Relaxed structures: K4SnTe4

One point defect at a time was put into K4SnTe4: Te vacancy; Sn vacancy. The perfect cell has 36 atoms. Its lattice was held, and the atoms relaxed.

K4SnTe4 (P-43m), relaxed in PBEsol (GPAW):
{"group": "P-43m", "cell": {"a": 7.12}, "sites": [["K", "4e", 0.2227, 0.2227, 0.2227], ["Sn", "1b", 0.5, 0.5, 0.5], ["Te", "4e", 0.2769, 0.2769, 0.7231]]}

A neutral Te vacancy in K4SnTe4 (P-43m), 36-atom cell, relaxed in PBEsol (GPAW):
{"group": "R3m", "cell": {"a": 20.139, "c": 12.333}, "sites": [["K", "3a", 0, 0, 0.7684], ["K", "9b", 0.0937, 0.1874, 0.4306], ["K", "9b", 0.153, 0.0765, 0.0519], ["K", "9b", 0.1703, 0.3406, 0.1139], ["K", "18c", 0.091, 0.4069, 0.4049], ["Sn", "3a", 0, 0, 0.4837], ["Sn", "9b", 0.1684, 0.3369, 0.8363], ["Te", "9b", 0.094, 0.1879, 0.9084], ["Te", "9b", 0.1499, 0.075, 0.5822], ["Te", "9b", 0.1677, 0.3354, 0.6122], ["Te", "18c", 0.0977, 0.4159, 0.9059]]}

A neutral Sn vacancy in K4SnTe4 (P-43m), 36-atom cell, spin-polarized, relaxed in PBEsol (GPAW):
{"group": "I-43m", "cell": {"a": 14.241}, "sites": [["K", "8c", 0.1122, 0.1122, 0.8878], ["K", "24g", 0.1269, 0.3523, 0.6477], ["Sn", "6b", 0, 0, 0.5], ["Te", "8c", 0.1327, 0.1327, 0.1327], ["Te", "24g", 0.1068, 0.1068, 0.6197]]}
